Relaxed structures: amorphous Ge28As23Se49

A learned potential made each cell by melting and quenching, and DFT then relaxed it at 0 K.

A cell of the glass, with its volume free (As22Ge27Se47), relaxed in r2SCAN+rVV10:
96
Lattice="13.977 0 0 0 13.977 0 0 0 13.977" pbc="T T T"
Se 4.029 0.324 0.082
Ge 12.078 11.341 0.147
Ge 3.137 2.615 0.171
Ge 0.783 1.926 0.738
Ge 4.988 10.061 1.109
Se 13.605 8.032 1.231
Se 10.088 6.52 1.306
Se 10.754 1.131 1.444
Se 3.632 8.167 1.407
Se 7.607 13.116 1.542
As 13.316 3.822 1.623
Se 7.42 3.027 1.824
Se 10.466 10.358 1.838
Se 3.963 4.124 1.894
Ge 5.302 13.483 2.009
Se 6.966 9.333 2.143
Ge 11.44 8.285 2.239
Se 0.985 0.145 2.291
Ge 8.612 1.089 2.511
Se 3.965 11.645 2.548
Ge 5.496 7.551 3.023
As 11.765 2.593 3.089
Ge 5.512 2.889 3.21
As 1.666 6.501 3.277
Se 0.394 4.443 3.699
Se 0.485 10.405 3.657
Se 4.831 0.761 3.918
Ge 13.446 0.963 3.965
As 9.254 4.867 4.41
As 11.995 7.426 4.476
As 8.703 8.501 4.541
Ge 0.371 8.234 4.632
Se 12.051 13.18 4.674
Se 8.829 0.961 4.889
Se 3.107 5.653 5.034
Se 4.774 9.148 5.199
As 7.568 6.448 5.318
Se 5.749 3.69 5.448
As 1.374 1.49 5.46
Ge 13.841 11.866 5.476
Ge 8.08 3.112 5.613
Se 7.363 11.885 5.845
As 1.998 13.12 5.792
As 11.243 4.903 5.853
As 10.667 8.856 5.995
Ge 7.091 9.565 6.031
Ge 3.421 7.522 6.449
Se 1.311 8.538 6.841
As 5.4 12.559 7.064
Ge 10.344 6.747 7.236
Se 12.914 10.919 7.468
As 10.862 3.126 7.557
Se 6.24 0.765 7.663
Ge 0.557 1.911 7.712
Se 0.319 4.285 7.794
As 7.95 6.471 7.798
Se 8.489 3.279 7.977
Se 7.565 8.845 8.228
As 2.271 12.925 8.274
Se 12.655 0.703 8.5
Se 4.261 6.808 8.522
Ge 13.866 12.647 8.804
Se 2.45 1.2 8.997
Se 11.913 6.909 9.021
Ge 12.263 4.557 9.072
Se 5.927 11.677 9.296
Se 9.545 13.133 9.331
Ge 7.272 13.675 9.528
Ge 2.014 7.023 9.67
Se 10.593 9.884 10.402
Se 2.627 9.452 10.614
Ge 5.131 9.177 10.917
Se 13.508 11.84 10.987
Se 13.063 3.751 11.153
As 9.14 11.622 11.23
As 9.909 5.68 11.519
Se 13.498 8.033 11.551
Se 6.781 0.492 11.67
Ge 2.901 5.528 11.721
Ge 4.664 13.198 11.655
Se 5.074 6.758 11.906
Se 3.82 3.294 11.962
As 1.293 13.018 12.127
Ge 11.672 9.389 12.496
Se 8.086 4.634 12.698
Se 7.876 8.405 12.73
Se 13.778 0.891 12.812
As 11.682 4.624 12.924
Se 5.537 10.947 12.88
As 1.866 9.376 12.977
Se 10.347 12.709 12.988
Ge 10.059 7.577 13.106
Ge 13.374 6.482 13.35
Se 1.557 5.504 13.72
As 6.801 6.487 13.653
As 1.233 11.357 13.945

A cell of the glass, with its volume free (As24Ge29Se51), relaxed in r2SCAN+rVV10:
104
Lattice="14.2778 0 0 0 14.2778 0 0 0 14.2778" pbc="T T T"
Se 13.358 13.568 0.011
Se 3.102 1.592 0.082
As 6.571 6.323 0.132
Se 9.411 7.977 0.055
Ge 13.442 1.499 0.847
Ge 11.623 6.814 0.827
As 11.219 2.603 0.995
Se 10.535 11.538 0.972
Ge 14.076 5.324 1.143
Se 3.848 9.327 1.105
Ge 1.699 8.233 1.206
Se 6.248 2.621 1.333
Ge 3.883 3.406 1.587
Ge 9.55 9.545 1.814
Se 9.719 0.957 1.98
Ge 6.985 4.756 2.051
Se 1.798 6.148 2.305
Se 0.165 9.686 2.34
Se 1.842 13.024 2.405
As 7.016 12.076 2.506
As 0.565 1.993 2.79
Ge 10.436 13.059 2.853
Se 9.102 4.542 3.045
Se 13.515 3.951 3.149
Se 10.792 7.987 3.202
As 7.562 9.746 3.204
As 3.91 14.001 3.156
As 4.027 9.824 3.488
Ge 1.828 10.922 3.486
Se 5.367 5.491 3.667
Se 12.6 12.781 3.828
As 6.555 1.5 4.007
As 5.119 12.001 4.089
Ge 8.989 2.371 4.234
Ge 13.397 0.699 4.341
As 8.523 12.875 4.392
As 9.268 10.516 4.843
Ge 5.521 3.485 4.966
As 12.515 8.028 4.971
Ge 3.105 0.591 5.379
Se 11.843 2.042 5.383
Se 3.238 2.978 5.461
As 11.379 5.889 5.572
Se 1.925 7.49 5.581
Se 0.905 11.103 5.765
Se 0.792 0.571 6.135
Se 7.772 7.49 6.101
Se 6.682 0.567 6.347
Ge 10.417 0.331 6.596
Se 12.036 9.693 6.649
Se 6.8 4.329 6.81
As 3.438 6.111 6.824
Ge 2.173 9.412 6.923
As 8.106 9.792 6.905
Se 4.516 9.826 7.043
Se 13.136 5.312 7.075
Ge 9.812 6.907 7.172
Se 3.707 13.663 7.32
Ge 1.388 12.909 7.707
Ge 7.547 2.255 7.755
Se 9.865 2.251 8.028
As 4.877 7.74 8.145
As 10.242 9.112 8.116
Se 12.336 13.924 8.1
Se 1.919 5.184 8.51
Ge 4.436 2.878 8.946
Ge 11.247 11.8 8.974
Se 8.812 12.595 8.984
Se 1.354 9.344 9.137
Ge 12.099 5.403 9.203
Se 9.727 5.587 9.187
Se 6.604 2.007 9.908
Se 13.025 3.349 10.027
Ge 3.27 8.165 9.972
As 5.573 12.716 9.981
Se 4.972 5.154 10.339
Se 13.232 7.209 10.289
As 6.235 10.264 10.338
Se 3.236 12.511 10.335
Ge 11.857 0.316 10.554
Se 2.904 2.047 10.7
As 2.645 5.852 10.659
Se 0.016 14.146 10.674
Ge 8.951 12.295 11.329
Se 11.326 12.171 11.555
As 4.58 9.161 11.826
As 11.531 7.668 11.899
Se 7.942 10.268 12.049
Ge 5.807 13.754 12.21
Ge 12.429 3.544 12.303
Ge 3.336 11.208 12.304
Ge 4.449 1.642 12.406
Ge 5.48 3.956 12.421
Se 10.978 5.385 12.715
Se 8.123 14.059 12.719
Se 7.657 4.836 12.843
As 0.982 13.616 12.812
Se 10.82 1.906 12.942
Se 1.038 11.166 12.884
Se 0.781 7.793 13.312
Se 0.168 3.145 13.589
As 12.819 8.708 13.744
Se 4.778 12.332 13.851
Se 4.275 5.35 14.036

A cell of the glass, with its volume free (As22Ge27Se47), relaxed in r2SCAN+rVV10:
96
Lattice="14.0075 0 0 0 14.0075 0 0 0 14.0075" pbc="T T T"
Se 6.97 13.523 0.08
Se 7.6 9.897 0.331
Ge 3.885 10.863 0.326
As 4.737 0.287 0.445
Se 13.205 1.514 0.472
Ge 9.56 5.687 0.664
Se 11.825 4.954 0.753
Se 11.237 10.323 0.811
Se 2.239 12.426 0.995
Ge 2.753 2.782 1.228
As 0.313 10.95 1.257
Se 1.837 4.919 1.672
As 10.862 12.544 1.684
As 5.131 2.365 1.792
Ge 11.814 2.867 1.861
Se 5.499 5.867 1.999
Se 9.668 2.003 2.3
Se 4.435 9.62 2.317
As 13.122 12.684 2.668
Se 1.761 1.359 2.849
Se 9.061 6.649 2.806
Se 12.779 7.866 3.06
As 10.978 9.455 3.095
Ge 3.579 5.398 3.293
As 0.446 9.604 3.442
Ge 7.108 5.679 3.775
Se 7.933 11.523 3.781
As 3.934 1.563 3.884
Se 13.023 3.18 3.884
As 6.13 13.067 3.993
Ge 4.491 11.201 4.139
Se 2.689 7.395 4.241
As 12.577 10.959 4.335
Se 2.342 12.264 4.451
Ge 9.614 2.819 4.57
Se 7.325 3.492 4.77
As 11.333 4.616 4.856
As 3.947 3.803 5.118
Se 6.286 7.014 5.505
Se 1.676 3.915 5.862
Ge 7.584 10.466 5.906
Se 9.682 0.865 5.957
Ge 1.601 6.314 6.039
Se 13.172 13.758 5.974
As 5.128 9.837 6.145
Se 9.393 9.031 6.226
Se 13.358 7.139 6.309
Ge 6.03 13.259 6.552
Ge 2.469 12.309 6.836
Ge 11.747 1.276 7.126
Ge 11.734 3.744 7.159
Ge 8.2 7.07 7.227
Se 5.645 1.469 7.341
Se 8.023 12.267 7.403
Se 0.953 10.606 7.544
As 1.799 0.63 7.554
As 4.618 11.664 7.73
Ge 13.413 12.319 7.939
Se 9.511 4.085 8.03
Se 2.367 6.899 8.208
Ge 0.002 6.673 8.549
Se 11.413 11.357 8.752
Ge 3.808 1.186 8.902
Se 13.366 4.343 8.865
Se 6.636 8.213 8.908
Se 8.434 0.655 9.464
As 0.452 13.899 9.512
As 12.319 1.165 9.564
Se 3.694 3.447 9.584
As 9.298 2.852 10.096
Se 6.995 3.637 10.248
Se 13.248 8.012 10.312
As 7.996 9.63 10.26
Ge 11.32 13.077 10.388
Ge 1.621 3.608 10.899
Se 6.198 11.144 10.909
Se 4.207 13.881 10.913
Se 9.766 6.084 11.061
As 9.093 13.341 11.366
Se 2.325 5.941 11.496
Ge 7.674 5.212 11.841
Ge 13.764 6.11 11.927
Se 12.802 12.461 12.216
As 4.572 1.703 12.394
Se 6.091 6.876 12.378
Ge 7.873 8.472 12.488
Se 2.973 9.502 12.575
Se 9.942 1.096 12.774
Ge 0.434 9.745 12.82
Se 2.212 1.991 13.005
As 10.055 7.458 12.988
Ge 6.135 11.407 13.298
Ge 2.678 7.049 13.801
Ge 11.668 13.832 13.765
Se 8.115 4.008 13.863
Se 0.189 7.548 13.991

A cell of the glass, with its volume free (As24Ge29Se51), relaxed in r2SCAN+rVV10:
104
Lattice="14.4208 0 0 0 14.4208 0 0 0 14.4208" pbc="T T T"
As 4.229 0.153 0.123
Se 1.678 8.351 0.212
Ge 0.872 0.948 0.525
Se 13.558 2.553 0.755
Se 8.022 12.594 0.872
Se 2.938 1.938 1.114
Ge 7.848 6.656 1.086
Se 11.67 11.164 1.242
Ge 12.274 13.496 1.223
Ge 8.855 0.465 1.357
Ge 10.113 5.761 1.453
Ge 7.961 2.891 1.561
Se 5.01 9.814 1.568
Se 11.696 7.595 1.722
Se 3.129 5.483 1.936
Se 0.182 13.542 1.897
Ge 5.451 4.977 2.039
As 3.478 11.635 2.109
Ge 9.533 11.483 2.283
As 5.096 13.589 2.309
As 10.373 3.619 2.509
As 10.852 0.329 2.813
Se 6.002 2.923 3.061
Se 6.579 6.83 3.073
Se 13.659 5.365 3.226
Se 8.669 9.492 3.243
As 0.543 3.409 3.653
Ge 10.85 8.548 3.774
Se 3.494 0.196 3.864
Se 1.039 8.215 4.036
As 2.773 4.445 4.062
Se 9.827 12.995 4.091
Ge 11.578 4.75 4.296
As 12.81 12.179 4.546
Se 4.619 9.133 5.023
Se 10.405 6.692 5.198
Ge 2.033 6.439 5.313
Se 0.664 11.846 5.251
Se 6.493 12.502 5.448
As 11.477 10.281 5.536
Ge 0.675 9.566 5.92
Ge 4.548 13.876 5.851
Ge 14.416 3.461 6.026
Se 12.026 13.948 6.067
Se 12.045 3.405 6.238
Ge 5.139 10.871 6.537
As 3.754 7.615 6.709
Se 12.978 9.118 6.902
Se 1.031 1.481 6.973
Se 4.152 3.538 7.071
Se 0.764 5.473 7.093
Se 3.337 12.269 7.157
Ge 4.962 1.298 7.496
Se 7.386 1.414 7.47
Se 8.47 5.041 7.521
Ge 13.697 0.007 7.644
Se 2.103 8.987 7.762
As 7.939 9.034 7.834
Se 5.905 10.034 8.627
Se 9.434 12.484 8.617
Se 14.396 12.416 8.702
Ge 7.436 3.339 8.834
Ge 11.142 7.452 8.792
Ge 7.679 6.795 8.922
Ge 5.178 4.105 9.168
As 3.331 0.998 9.449
Se 12.597 0.998 9.543
Se 13.309 6.726 9.596
Ge 9.032 10.405 9.624
Se 5.515 6.392 9.827
Se 11.345 9.603 10.14
As 6.239 13.892 10.209
Se 9.494 6.382 10.524
Ge 13.114 13.282 10.518
Se 0.636 3.63 10.554
As 9.53 13.866 10.603
Se 3.97 13.561 10.859
As 4.141 2.798 10.959
Se 8.204 2.972 11.056
Se 2.359 10.176 11.218
Ge 6.248 1.619 11.522
As 12.844 3.886 11.504
Se 2.672 6.521 11.485
Se 7.767 10.621 11.593
As 11.183 12.532 11.824
Ge 13.435 7.378 11.865
As 7.668 12.994 12.007
Ge 1.301 8.293 12.281
Se 0.117 12.973 12.423
As 1.029 0.76 12.484
As 1.586 4.651 12.537
As 11.667 9.028 12.486
Ge 9.819 7.394 12.735
Ge 13.241 1.841 12.873
As 3.938 10.757 12.914
As 13.693 5.405 13.317
Ge 11.721 14.382 13.377
Se 9.699 1.188 13.61
Se 10.39 5.236 13.554
Se 6.212 1.482 13.947
Se 8.155 8.507 14.008
As 4.049 8.602 14.179
Se 6.38 5.214 14.275
Se 2.381 11.878 14.396

A cell of the glass, with its volume free (As22Ge27Se47), relaxed in r2SCAN+rVV10:
96
Lattice="13.8705 0 0 0 13.8705 0 0 0 13.8705" pbc="T T T"
Se 2.402 0.045 0.087
Ge 0.228 0.955 0.059
Se 7.069 9.125 0.258
Se 5.446 2.789 0.427
Se 6.712 13.487 0.73
Se 13.797 3.11 0.887
Ge 10.842 5.517 0.855
As 12.298 11.404 0.885
Ge 9.257 9.466 1.065
Se 4.017 10.817 1.476
Se 9.781 11.814 1.528
Se 13.005 6.416 1.714
Se 12.775 13.619 1.685
Ge 4.911 12.932 2.16
As 3.034 0.66 2.317
Se 10.104 4.052 2.737
Se 13.354 10.277 2.69
Se 5.808 6.775 2.786
Ge 12.171 8.208 2.952
Se 9.789 8.372 3.09
As 1.863 12.667 3.516
Se 9.073 0.811 3.625
Se 3.407 4.33 3.723
As 6.405 8.944 3.69
Ge 4.146 9.965 3.715
Ge 9.411 12.374 3.985
As 11.289 1.814 4.098
Se 2.473 8.283 4.096
Se 0.218 2.564 4.195
Ge 4.061 6.525 4.299
As 5.609 13.283 4.448
Se 6.97 3.324 4.505
As 7.24 11.455 4.752
As 10.043 5.192 4.854
Ge 0.835 0.386 5.148
As 3.661 11.899 5.189
Se 12.571 8.077 5.298
Ge 2.049 3.382 5.447
As 12.488 5.674 5.418
Se 11.13 11.756 5.462
Ge 12.16 0.059 5.755
Se 2.932 1.298 6.124
As 10.542 3.082 6.108
Ge 6.552 8.42 6.112
As 8.218 2.146 6.175
Ge 5.544 3.928 6.395
Se 4.994 6.544 6.526
Se 8.772 8.159 6.525
Se 1.781 5.004 7.12
Ge 7.033 11.892 7.174
Se 5.622 10.02 7.677
Se 7.668 4.132 7.793
Se 5.611 13.744 7.814
As 11.976 5.711 7.887
Ge 12.184 0.483 8.202
Se 0.32 1.758 8.209
Ge 1.845 12.34 8.168
Ge 13.784 4.086 8.403
Se 8.948 12.674 8.363
As 13.504 7.681 8.548
Se 13.074 12.125 8.695
Ge 9.199 6.91 8.865
Se 1.939 9.943 8.855
Se 10.278 9.144 9.059
Se 10.607 1.572 9.611
As 5.951 3.607 9.601
Se 3.357 6.715 9.606
Ge 7.233 13.858 9.574
Ge 1.057 6.559 10.244
Se 2.929 13.086 10.295
Se 7.143 7.654 10.474
As 12.078 8.541 10.462
Se 0.422 4.351 10.687
Ge 12.691 10.975 10.841
As 7.475 2.1 10.851
Ge 2.442 10.879 10.95
Se 10.26 5.368 11.119
Se 3.617 2.871 11.266
Ge 6.584 5.404 11.339
Se 7.033 12.2 11.259
Se 13.676 0.851 11.614
Ge 11.339 0.599 11.705
Ge 3.502 7.523 11.829
Se 10.762 12.13 11.775
Se 4.285 9.763 11.957
Ge 5.458 1.615 12.214
Se 1.215 7.389 12.472
Se 0.563 11.057 12.474
Ge 8.328 7.63 12.66
As 5.304 13.04 12.672
As 8.634 5.149 12.784
As 4.994 6.072 13.112
Se 10.497 8.688 13.062
As 11.967 3.691 13.184
As 3.564 4.079 13.396
Se 10.352 1.864 13.478

A cell of the glass, with its volume free (As24Ge29Se51), relaxed in r2SCAN+rVV10:
104
Lattice="14.3707 0 0 0 14.3707 0 0 0 14.3707" pbc="T T T"
Se 8.854 1.401 0.146
Se 5.032 0.421 0.35
As 12.38 7.812 0.282
As 12.493 5.345 0.432
Ge 9.199 13.44 0.449
Ge 4.485 2.741 0.514
As 13.945 10.738 0.494
Se 6.032 6.544 0.628
As 10.003 5.066 0.867
As 1.905 8.258 0.951
Ge 12.876 13.989 1.056
Se 12.067 1.843 1.172
As 9.6 7.438 1.574
Se 6.49 10.228 1.825
Se 10.722 10.363 1.86
Ge 2.084 3.754 2.28
As 1.21 10.308 2.286
Ge 6.2 7.951 2.52
Se 4.428 3.623 2.73
Ge 13.111 5.103 2.804
Ge 8.593 10.766 2.847
Se 8.546 13.18 2.753
Se 1.03 5.778 2.981
Ge 13.106 2.623 3.194
Se 13.244 13.144 3.251
Se 1.043 1.948 3.352
Se 4.181 7.245 3.584
As 8.249 7.24 3.643
Se 13.886 9.325 3.712
Ge 12.118 11.039 3.758
Se 9.795 3.291 3.874
Se 11.763 6.662 4.095
Se 8.679 9.342 4.793
Se 4.807 13.735 4.927
Se 3.618 10.758 5.052
As 10.217 1.345 5.241
Ge 10.827 4.848 5.314
As 12.655 1.658 5.407
Se 6.484 2.759 5.461
Ge 3.995 8.512 5.568
Ge 10.643 11.531 5.873
As 5.745 11.766 5.977
Se 12.837 3.923 6.207
Ge 6 0.678 6.492
Se 1.868 7.796 6.473
As 14.069 12.398 6.551
Se 3.544 4.421 6.804
Se 9.095 5.53 6.818
Se 5.848 8.125 7.013
Se 11.921 13.29 7.116
Se 7.746 13.661 7.143
Ge 7.949 3.443 7.208
Ge 11.85 9.99 7.505
As 9.597 1.687 7.692
As 1.411 13.821 7.783
Se 14.15 10.393 7.918
Ge 2.523 6.143 8
Se 11.322 7.762 8.019
Se 0.281 1.476 8.298
Se 8.555 10.286 8.329
As 5 12.261 8.339
Se 4.533 1.031 8.356
As 3.181 10.624 8.426
Ge 4.602 3.347 8.641
Se 0.405 5.264 8.866
Se 10.809 3.415 8.973
Ge 4.641 8.77 8.979
Se 6.764 4.213 9.154
Ge 9.159 7.915 9.337
Ge 10.626 10.931 9.559
Ge 6.79 11.246 9.713
Se 3.587 6.913 9.961
Ge 1.356 12.968 10.103
Ge 13.204 1.043 10.179
Se 10.115 13.071 10.466
As 10.942 1.845 10.72
Ge 14.263 7.241 10.666
As 2.316 10.801 10.717
Se 3.568 3.48 10.82
Se 6.03 9.29 10.844
Se 13.468 13.169 10.837
Ge 1.342 4.274 10.875
Se 12.069 5.864 10.929
Se 6.918 0.648 11.097
Ge 7.9 12.856 11.279
Se 10.037 9.237 11.42
Se 2.826 14.258 11.498
Se 14.312 2.566 11.865
As 4.063 12.199 11.852
Ge 11.99 3.634 12.372
Se 1.15 6.029 12.422
Ge 11.063 7.307 12.578
As 9.132 5.842 13.029
Ge 6.794 1.288 13.374
Se 6.132 3.569 13.369
As 0.936 12.073 13.363
Se 7.703 12.068 13.531
As 0.095 8.661 13.598
Se 11.36 13.024 13.872
Se 3.557 9.387 13.994
As 7.914 7.748 14.085
As 3.254 11.778 14.213
Se 2.28 3.35 14.298
Se 0.611 14.238 14.369
